Relaxed crystal structures

NaSiB3 (R-3m), relaxed in r2SCAN:
{"group": "R-3m", "cell": {"a": 5.055, "c": 15.984}, "sites": [["Na", "6c", 0, 0, 0.2208], ["Si", "6c", 0, 0, 0.4259], ["B", "18h", 0.1158, -0.1158, 0.0446]]}

Mg2SiTe4 (I-4), relaxed in r2SCAN:
{"group": "I-4", "cell": {"a": 6.144, "c": 12.205}, "sites": [["Si", "2a", 0, 0, 0], ["Mg", "2b", 0, 0, 0.5], ["Mg", "2c", 0, 0.5, 0.25], ["Te", "8g", 0.2501, 0.2056, 0.1287]]}

Li2CdSiTe4 (I-4), relaxed in r2SCAN:
{"group": "I-4", "cell": {"a": 6.442, "c": 12.007}, "sites": [["Si", "2a", 0, 0, 0], ["Li", "2b", 0, 0, 0.5], ["Cd", "2c", 0, 0.5, 0.25], ["Li", "2d", 0, 0.5, 0.75], ["Te", "8g", 0.2357, 0.2222, 0.1182]]}

Li8Mg3CdSi4Te16 (P-4), relaxed in r2SCAN:
{"group": "P-4", "cell": {"a": 9.108, "c": 11.939}, "sites": [["Cd", "1a", 0, 0, 0], ["Mg", "1c", 0.5, 0.5, 0], ["Mg", "2g", 0, 0.5, 0.4995], ["Li", "1b", 0, 0, 0.5], ["Li", "1d", 0.5, 0.5, 0.5], ["Li", "2g", 0, 0.5, 0.0017], ["Li", "4h", 0.2494, 0.2517, 0.251], ["Si", "4h", 0.2494, 0.2506, 0.7495], ["Te", "4h", 0.98, 0.743, 0.8677], ["Te", "4h", 0.4773, 0.2468, 0.8698], ["Te", "4h", 0.4787, 0.7462, 0.3707], ["Te", "4h", 0.9779, 0.2461, 0.37]]}

Li6Mg2ZnSi3Te12 (I-4), relaxed in r2SCAN:
{"group": "I-4", "cell": {"a": 6.414, "c": 35.426}, "sites": [["Zn", "2a", 0, 0, 0], ["Mg", "4e", 0, 0, 0.3338], ["Li", "2b", 0, 0, 0.5], ["Li", "4e", 0, 0, 0.1645], ["Li", "2d", 0, 0.5, 0.75], ["Li", "4f", 0, 0.5, 0.0808], ["Si", "2c", 0, 0.5, 0.25], ["Si", "4f", 0, 0.5, 0.919], ["Te", "8g", 0.2247, 0.7343, 0.9595], ["Te", "8g", 0.2341, 0.7234, 0.2905], ["Te", "8g", 0.2302, 0.7282, 0.6213]]}

Li6Mg2CdSi3Te12 (I-4), relaxed in r2SCAN:
{"group": "I-4", "cell": {"a": 6.439, "c": 35.854}, "sites": [["Cd", "2a", 0, 0, 0], ["Mg", "4e", 0, 0, 0.3332], ["Li", "2b", 0, 0, 0.5], ["Li", "4e", 0, 0, 0.1671], ["Li", "2d", 0, 0.5, 0.75], ["Li", "4f", 0, 0.5, 0.0841], ["Si", "2c", 0, 0.5, 0.25], ["Si", "4f", 0, 0.5, 0.9162], ["Te", "8g", 0.2356, 0.7224, 0.9558], ["Te", "8g", 0.2318, 0.7249, 0.2899], ["Te", "8g", 0.2326, 0.7241, 0.6237]]}

LiAlSiTe4 (I-4), relaxed in r2SCAN:
{"group": "I-4", "cell": {"a": 6.263, "c": 11.192}, "sites": [["Si", "2a", 0, 0, 0], ["Li", "2b", 0, 0, 0.5], ["Al", "2c", 0, 0.5, 0.25], ["Te", "8g", 0.2388, 0.2229, 0.133]]}

Li14Mg4Cd2ZnSi7Te28 (I-4), relaxed in r2SCAN:
{"group": "I-4", "cell": {"a": 6.429, "c": 83.284}, "sites": [["Zn", "2a", 0, 0, 0], ["Cd", "4e", 0, 0, 0.1421], ["Mg", "4e", 0, 0, 0.2859], ["Mg", "4e", 0, 0, 0.4295], ["Li", "2b", 0, 0, 0.5], ["Li", "4e", 0, 0, 0.0698], ["Li", "4e", 0, 0, 0.2142], ["Li", "4e", 0, 0, 0.3578], ["Li", "2d", 0, 0.5, 0.75], ["Li", "4f", 0, 0.5, 0.0343], ["Li", "4f", 0, 0.5, 0.8941], ["Li", "4f", 0, 0.5, 0.3216], ["Si", "2c", 0, 0.5, 0.25], ["Si", "4f", 0, 0.5, 0.9657], ["Si", "4f", 0, 0.5, 0.106], ["Si", "4f", 0, 0.5, 0.6783], ["Te", "8g", 0.2243, 0.7342, 0.9828], ["Te", "8g", 0.2361, 0.7222, 0.1231], ["Te", "8g", 0.2321, 0.7249, 0.2672], ["Te", "8g", 0.2338, 0.7232, 0.4112], ["Te", "8g", 0.2297, 0.7281, 0.5515], ["Te", "8g", 0.2327, 0.7243, 0.6955], ["Te", "8g", 0.2357, 0.7227, 0.8387]]}

Li14Mg4Cd2ZnSi7Te28 (Cm), relaxed in r2SCAN:
{"group": "Cm", "cell": {"a": 50.905, "b": 8.679, "c": 7.761, "beta": 95.41}, "sites": [["Si", "2a", 0, 0, 0], ["Zn", "2a", -0.0003, 0.5, -0.009], ["Li", "4b", -0.0006, 0.2496, 0.4955], ["Te", "2a", 0.0494, 0, 0.0573], ["Te", "2a", 0.0527, 0.5, 0.0151], ["Te", "4b", 0.0538, 0.2657, 0.5415], ["Si", "2a", 0.0691, 0.5, 0.7173], ["Mg", "2a", 0.0702, 0, 0.7391], ["Li", "4b", 0.0713, 0.2565, 0.2129], ["Te", "2a", 0.119, 0.5, 0.7365], ["Te", "2a", 0.1259, 0, 0.7928], ["Te", "4b", 0.1255, 0.2316, 0.2617], ["Si", "2a", 0.1422, 0, 0.1081], ["Cd", "2a", 0.1418, 0.5, 0.082], ["Li", "4b", 0.1428, 0.2461, 0.614], ["Te", "2a", 0.1919, 0, 0.1522], ["Te", "2a", 0.1981, 0.5, 0.1054], ["Te", "4b", 0.1973, 0.2668, 0.6386], ["Si", "2a", 0.2142, 0.5, 0.8096], ["Mg", "2a", 0.2133, 0, 0.8353], ["Li", "4b", 0.2145, 0.2544, 0.3083], ["Te", "2a", 0.2639, 0.5, 0.8258], ["Te", "2a", 0.269, 0, 0.8817], ["Te", "4b", 0.2689, 0.2339, 0.3472], ["Si", "2a", 0.2855, 0, 0.1964], ["Mg", "2a", 0.2851, 0.5, 0.1699], ["Li", "4b", 0.2861, 0.2436, 0.6988], ["Te", "2a", 0.3353, 0, 0.2429], ["Te", "2a", 0.3409, 0.5, 0.1893], ["Te", "4b", 0.3405, 0.2682, 0.7195], ["Si", "2a", 0.3572, 0.5, 0.894], ["Cd", "2a", 0.3566, 0, 0.9211], ["Li", "4b", 0.3589, 0.2554, 0.3908], ["Te", "2a", 0.4069, 0.5, 0.9109], ["Te", "2a", 0.4129, 0, 0.9607], ["Te", "4b", 0.4135, 0.2303, 0.4288], ["Si", "2a", 0.4306, 0, 0.2728], ["Mg", "2a", 0.4282, 0.5, 0.2545], ["Li", "4b", 0.4289, 0.2459, 0.7822], ["Te", "2a", 0.4808, 0, 0.3036], ["Te", "2a", 0.4835, 0.5, 0.2938], ["Te", "4b", 0.4831, 0.265, 0.827]]}
